Relaxed structures: Pnma NaMgF3(001) on C2/c Nb2O5(100)

2 cells of NaMgF3(001) on 3 of Nb2O5(100), with [100] along [001]; the film is strained by +1.9% and −3.3% in the plane and +0.3% along its normal. The learned potential PET-MAD placed the film on the substrate, for up to three pairs of terminations. DFT then relaxed up to 6 Å on each side of the interface, with the rest of the substrate held and the rest of the film rigid, and the same atoms of each slab alone.

The interface (84 F, 28 Mg, 28 Na, 36 Nb and 90 O atoms), relaxed in r2SCAN+rVV10:
266
Lattice="0 5.5447 0 -14.6041 0 0 0 0 50.4" pbc="T T F"
O -9.876 2.349 6.853
O -5.008 2.349 6.853
O -0.14 2.349 6.853
O -14.463 5.122 6.857
O -9.595 5.122 6.857
O -4.726 5.122 6.857
O -12.273 2.125 7.639
O -7.405 2.125 7.639
O -2.537 2.125 7.639
O -12.067 4.896 7.636
O -7.199 4.896 7.636
O -2.331 4.896 7.636
Nb -10.822 0.767 7.655
Nb -5.954 0.767 7.655
Nb -1.086 0.767 7.655
Nb -13.527 3.539 7.654
Nb -8.659 3.539 7.654
Nb -3.791 3.539 7.654
O -10.251 0.87 9.445
O -5.383 0.87 9.445
O -0.515 0.87 9.445
O -14.091 3.641 9.446
O -9.223 3.641 9.446
O -4.355 3.641 9.446
O -12.452 0.005 10.782
O -7.584 0.005 10.782
O -2.716 0.005 10.782
O -11.89 2.777 10.782
O -7.022 2.777 10.782
O -2.154 2.777 10.782
Nb -10.919 1.32 11.183
Nb -6.051 1.32 11.183
Nb -1.183 1.32 11.183
Nb -13.42 4.093 11.183
Nb -8.552 4.093 11.183
Nb -3.684 4.093 11.183
O -14.252 2.2 11.989
O -9.384 2.2 11.989
O -4.516 2.2 11.989
O -10.088 4.972 11.989
O -5.22 4.972 11.989
O -0.352 4.972 11.989
O -11.818 1.142 13.081
O -6.95 1.142 13.081
O -2.082 1.142 13.081
O -12.522 3.915 13.081
O -7.654 3.915 13.081
O -2.786 3.915 13.081
Nb -13.345 2.033 13.896
Nb -8.477 2.033 13.896
Nb -3.609 2.033 13.896
Nb -10.995 4.805 13.896
Nb -6.127 4.805 13.896
Nb -1.259 4.805 13.896
O -14.328 0.571 14.278
O -9.46 0.571 14.278
O -4.592 0.571 14.278
O -10.012 3.344 14.278
O -5.144 3.344 14.278
O -0.276 3.344 14.278
O -12.656 2.5 15.618
O -7.788 2.5 15.618
O -2.92 2.5 15.618
O -11.684 5.272 15.618
O -6.816 5.272 15.618
O -1.948 5.272 15.618
O -10.012 1.657 16.957
O -5.144 1.657 16.957
O -0.276 1.657 16.957
O -14.328 4.429 16.957
O -9.46 4.429 16.957
O -4.592 4.429 16.957
Nb -10.995 0.195 17.339
Nb -6.127 0.195 17.339
Nb -1.259 0.195 17.339
Nb -13.345 2.967 17.339
Nb -8.477 2.967 17.339
Nb -3.609 2.967 17.339
O -12.522 1.086 18.155
O -7.654 1.086 18.155
O -2.786 1.086 18.155
O -11.818 3.858 18.155
O -6.95 3.858 18.155
O -2.082 3.858 18.155
O -10.099 0.023 19.227
O -9.397 2.826 19.242
O -5.252 0.025 19.266
O -0.347 0.018 19.269
O -14.243 2.807 19.264
O -4.533 2.802 19.27
Nb -13.43 0.932 20.026
Nb -8.549 0.919 19.985
Nb -3.692 0.928 20.089
Nb -10.915 3.712 20.098
Nb -6.048 3.705 20.078
Nb -1.182 3.701 20.123
O -2.127 2.201 20.418
O -11.896 2.253 20.448
O -12.435 5.022 20.446
O -7.644 4.986 20.43
O -2.718 4.977 20.423
O -7.055 2.238 20.475
O -9.452 1.332 21.651
O -14.067 1.331 21.789
O -4.222 1.379 21.807
O -5.519 4.227 21.83
O -0.629 4.011 21.914
O -10.318 4.15 21.892
O -7.827 3.158 23.243
O -2.853 4.981 23.171
Nb -8.731 1.452 23.346
O -12.408 3.074 23.283
O -7.213 0.422 23.363
Nb -13.473 1.588 23.543
Nb -6.237 4.065 23.601
Nb -3.996 0.946 23.739
Nb -10.868 4.24 23.705
O -12.19 0.182 23.808
Nb -1.209 4.256 23.754
O -5.251 2.562 23.955
O -0.257 0.144 24.173
O -9.563 5.515 24.316
O -10.058 2.582 24.418
O -0.269 2.653 24.352
O -5.083 5.314 24.685
O -2.834 1.596 24.921
F -7.117 4.022 25.635
F -2.345 4.113 25.56
F -12.592 2.039 25.86
F -11.107 4.22 25.852
F -14.338 4.422 26.278
Mg -10.626 2.44 26.474
F -4.96 2.732 26.537
Na -8.88 5.252 26.536
Na -12.575 5.496 26.551
Na -1.395 0.161 26.724
Mg -3.065 2.588 26.656
F -8.682 2.121 26.783
Mg -6.8 2.513 26.828
Mg -14.088 2.714 26.937
Na -4.962 4.989 26.896
F -1.287 2.293 27.315
F -10.834 0.833 27.662
F -6.511 0.819 27.741
F -3.453 0.888 27.765
F -13.735 1.052 27.992
F -10.679 3.487 28.258
F -3.429 3.712 28.292
F -6.61 3.575 28.428
F -13.586 3.624 28.576
F -8.665 5.121 28.774
F -1.291 5.101 28.884
Na -4.897 2.248 29.281
Mg -10.488 5.225 29.319
Na -12.157 2.172 29.389
Na -8.702 2.768 29.376
Mg -6.862 5.298 29.411
Mg -3.125 5.319 29.394
Na -1.305 2.848 29.503
Mg -14.087 5.313 29.456
F -4.998 5.473 29.86
F -12.252 5.5 29.978
F -10.097 1.352 30.443
F -14.535 1.366 30.54
F -7.217 1.395 30.456
F -2.813 1.415 30.456
F -10.075 4.12 30.932
F -14.506 4.185 31.049
F -7.201 4.192 31.016
F -2.81 4.178 30.993
F -12.303 2.719 31.513
F -5 2.719 31.513
Na -8.649 0.077 31.99
Na -1.347 0.077 31.99
Mg -14.127 2.529 32.063
Mg -10.476 2.529 32.063
Mg -6.825 2.529 32.063
Mg -3.174 2.529 32.063
Na -12.302 4.978 32.138
Na -5 4.978 32.138
F -8.649 2.34 32.613
F -1.347 2.34 32.613
F -13.744 0.893 33.127
F -10.859 0.892 33.125
F -6.442 0.893 33.127
F -3.557 0.892 33.125
F -13.748 3.664 33.645
F -10.856 3.664 33.644
F -6.446 3.664 33.645
F -3.554 3.664 33.644
F -8.649 5.116 34.158
F -1.348 5.116 34.158
Na -12.299 2.207 34.633
Na -4.997 2.207 34.633
Mg -14.127 5.301 34.707
Mg -10.477 5.301 34.707
Mg -6.825 5.301 34.707
Mg -3.175 5.301 34.707
Na -8.648 2.85 34.779
Na -1.346 2.85 34.779
F -12.303 5.488 35.258
F -5.001 5.488 35.258
F -14.511 1.39 35.771
F -10.098 1.395 35.768
F -7.209 1.39 35.771
F -2.796 1.395 35.768
F -14.512 4.163 36.286
F -10.096 4.166 36.288
F -7.21 4.163 36.286
F -2.794 4.166 36.288
F -12.303 2.719 36.8
F -5 2.719 36.8
Na -8.649 0.077 37.277
Na -1.347 0.077 37.277
Mg -10.476 2.529 37.35
Mg -3.174 2.529 37.35
Mg -14.127 2.529 37.35
Mg -6.825 2.529 37.35
Na -12.302 4.978 37.425
Na -5 4.978 37.425
F -8.649 2.34 37.9
F -1.347 2.34 37.9
F -13.744 0.893 38.413
F -10.859 0.892 38.412
F -6.442 0.893 38.413
F -3.557 0.892 38.412
F -13.742 3.689 38.936
F -10.862 3.69 38.936
F -6.44 3.689 38.936
F -3.56 3.69 38.936
F -8.65 5.12 39.491
F -1.348 5.12 39.491
Na -12.301 2.264 39.958
Na -4.999 2.264 39.958
Na -8.65 2.896 40.029
Na -1.348 2.896 40.029
Mg -14.121 5.321 40.026
Mg -10.479 5.321 40.026
Mg -6.819 5.321 40.026
Mg -3.177 5.321 40.026
F -12.301 0.002 40.603
F -4.999 0.002 40.603
F -14.461 1.494 40.963
F -10.146 1.498 40.961
F -7.159 1.494 40.963
F -2.844 1.498 40.961
F -14.406 4.131 41.619
F -10.196 4.135 41.623
F -7.104 4.131 41.619
F -2.894 4.135 41.623
Mg -14.202 2.4 42.633
Mg -10.397 2.401 42.633
Mg -6.9 2.4 42.633
Mg -3.095 2.401 42.633
F -12.3 2.847 42.73
F -4.997 2.847 42.73
Na -12.298 5.184 42.827
Na -4.996 5.184 42.827
Na -8.647 5.19 43.05
Na -1.345 5.19 43.05
F -8.649 2.858 43.347
F -1.347 2.858 43.347
F -14.068 0.75 43.552
F -10.527 0.75 43.55
F -6.766 0.75 43.552
F -3.224 0.75 43.55

The strained slab of Pnma NaMgF3(001) alone (84 F, 28 Mg and 28 Na atoms), relaxed in r2SCAN+rVV10:
140
Lattice="0 5.5447 0 -14.6041 0 0 0 0 30.72" pbc="T T F"
F -14.176 4.317 6.523
F -10.418 4.318 6.523
F -6.872 4.318 6.524
F -3.115 4.318 6.525
F -12.297 2.213 6.715
F -4.995 2.212 6.715
Na -12.297 5.425 6.992
Na -4.994 5.427 6.993
Na -8.645 5.427 7.224
Na -1.343 5.427 7.228
F -8.646 2.212 7.333
F -1.345 2.22 7.354
Mg -14.044 2.663 7.427
Mg -10.549 2.662 7.425
Mg -6.744 2.662 7.425
Mg -3.25 2.664 7.428
F -13.835 0.933 8.444
F -10.762 0.935 8.445
F -6.531 0.934 8.444
F -3.461 0.935 8.446
F -13.792 3.564 9.107
F -10.8 3.564 9.106
F -6.496 3.562 9.107
F -3.505 3.565 9.107
F -8.647 5.066 9.456
F -1.345 5.063 9.457
Na -12.295 2.168 10.035
Na -4.999 2.167 10.035
Mg -14.127 5.289 10.034
Mg -10.47 5.291 10.032
Mg -6.825 5.29 10.032
Mg -3.168 5.29 10.034
Na -8.646 2.82 10.131
Na -1.345 2.808 10.112
F -12.298 5.492 10.58
F -4.997 5.491 10.58
F -14.51 1.377 11.128
F -10.087 1.378 11.129
F -7.207 1.377 11.129
F -2.785 1.378 11.129
F -14.508 4.176 11.654
F -10.087 4.176 11.653
F -7.208 4.175 11.653
F -2.786 4.176 11.655
F -12.299 2.725 12.167
F -4.997 2.725 12.167
Na -8.646 0.083 12.645
Na -1.344 0.083 12.645
Mg -14.124 2.535 12.718
Mg -10.472 2.535 12.718
Mg -6.822 2.535 12.718
Mg -3.17 2.535 12.718
Na -12.299 4.984 12.793
Na -4.997 4.984 12.793
F -8.646 2.346 13.267
F -1.344 2.346 13.267
F -13.741 0.899 13.781
F -10.855 0.898 13.78
F -6.438 0.899 13.781
F -3.553 0.898 13.78
F -13.744 3.67 14.3
F -10.853 3.67 14.299
F -6.442 3.67 14.3
F -3.551 3.67 14.299
F -8.646 5.122 14.812
F -1.344 5.122 14.812
Na -12.296 2.213 15.288
Na -4.994 2.213 15.288
Na -8.645 2.856 15.434
Na -1.343 2.856 15.434
Mg -14.123 5.307 15.362
Mg -10.473 5.307 15.362
Mg -6.821 5.307 15.362
Mg -3.171 5.307 15.362
F -12.299 5.494 15.913
F -4.997 5.494 15.913
F -14.507 1.396 16.426
F -10.095 1.4 16.423
F -7.205 1.396 16.426
F -2.793 1.4 16.423
F -14.508 4.169 16.94
F -10.093 4.172 16.943
F -7.206 4.169 16.94
F -2.791 4.172 16.943
F -12.299 2.725 17.454
F -4.997 2.725 17.454
Na -8.646 0.083 17.932
Na -1.344 0.083 17.932
Mg -14.124 2.535 18.005
Mg -10.472 2.535 18.004
Mg -6.822 2.535 18.005
Mg -3.17 2.535 18.004
Na -12.299 4.984 18.079
Na -4.997 4.984 18.079
F -8.646 2.346 18.554
F -1.344 2.346 18.554
F -13.741 0.899 19.068
F -10.855 0.898 19.067
F -6.438 0.899 19.068
F -3.553 0.898 19.067
F -13.739 3.695 19.59
F -10.858 3.696 19.591
F -6.437 3.695 19.59
F -3.556 3.696 19.591
F -8.646 5.126 20.146
F -1.344 5.126 20.146
Na -12.298 2.27 20.613
Na -4.996 2.27 20.613
Na -8.646 2.902 20.684
Na -1.344 2.902 20.684
Mg -14.118 5.326 20.681
Mg -10.476 5.327 20.681
Mg -6.816 5.326 20.681
Mg -3.174 5.327 20.681
F -12.297 0.008 21.257
F -4.995 0.008 21.257
F -14.458 1.5 21.618
F -10.143 1.504 21.615
F -7.156 1.5 21.618
F -2.841 1.504 21.615
F -14.402 4.137 22.274
F -10.193 4.141 22.277
F -7.1 4.137 22.274
F -2.891 4.141 22.277
Mg -14.199 2.406 23.288
Mg -10.393 2.407 23.288
Mg -6.897 2.406 23.288
Mg -3.091 2.407 23.288
F -12.296 2.853 23.385
F -4.994 2.853 23.385
Na -12.294 5.19 23.482
Na -4.992 5.19 23.482
Na -8.644 5.196 23.704
Na -1.342 5.196 23.704
F -8.645 2.864 24.001
F -1.343 2.864 24.001
F -14.065 0.756 24.206
F -10.523 0.756 24.205
F -6.763 0.756 24.206
F -3.221 0.756 24.205
